Relaxed point defects in CuHg2AlTe4 (I-4)

Each is one defect in a periodic cell, named by the atoms that it adds and removes. Nearby atoms may have rearranged, and its site needn't be the most stable one. Unless it was free, the lattice is the bulk crystal's, which may come from another functional.

One Al vacancy (Al7Cu8Hg16Te32), relaxed in r2SCAN+rVV10:
63
Lattice="-12.5647 0 0 0 -12.5647 0 18.8471 18.8471 12.3885" pbc="T T T"
Cu 0.008 -6.293 0.04
Cu 0.04 -0.024 0.04
Te -7.807 -7.669 1.51
Te -4.684 -4.926 1.494
Te 1.578 -4.909 1.519
Te -7.833 -1.39 1.495
Te -1.532 -1.408 1.518
Te -4.712 1.353 1.51
Te -1.52 -7.685 1.553
Te 1.566 1.369 1.552
Hg -6.259 -3.158 3.037
Al -3.123 -6.287 3.124
Al 3.152 -6.303 3.114
Hg 0.022 -3.158 3.12
Al -3.105 -0.013 3.113
Al 3.168 -0.03 3.124
Hg -6.26 3.123 3.118
Hg 0.023 3.124 3.201
Te -1.728 -4.714 4.72
Te 4.551 -4.702 4.686
Te -4.504 -1.615 4.685
Te 1.774 -1.604 4.72
Te -1.745 1.549 4.743
Te 4.534 1.576 4.727
Te -4.489 4.67 4.727
Te 1.791 4.698 4.743
Cu -3.112 9.422 6.198
Cu 3.158 9.389 6.198
Hg 6.332 -0.013 6.265
Cu 3.135 3.086 6.253
Cu 9.476 3.162 6.253
Hg 6.28 6.259 6.265
Hg 0.171 0.079 6.383
Hg -0.126 6.167 6.384
Te 1.618 8.004 7.719
Te 7.922 8.043 7.73
Te 4.688 10.769 7.73
Te 10.993 10.808 7.718
Te 7.936 1.745 7.774
Te 4.675 4.502 7.775
Te 1.521 1.962 7.852
Te 11.089 4.285 7.853
Hg 9.506 6.133 9.155
Hg 3.106 12.68 9.154
Al 6.306 3.124 9.338
Al 6.305 9.406 9.314
Al 12.588 9.406 9.29
Hg 3.03 6.205 9.473
Hg 9.579 12.606 9.471
Te 13.748 4.62 10.774
Te 11.426 14.191 10.774
Te 7.708 4.719 10.908
Te 4.942 7.789 10.897
Te 11.21 7.775 10.852
Te 7.668 11.023 10.897
Te 13.967 11.037 10.852
Te 4.904 14.093 10.908
Hg 9.544 15.54 12.244
Hg 15.633 15.838 12.242
Hg 9.452 9.381 12.362
Hg 15.725 9.432 12.362
Cu 12.55 12.577 12.372
Cu 12.626 18.8 12.373
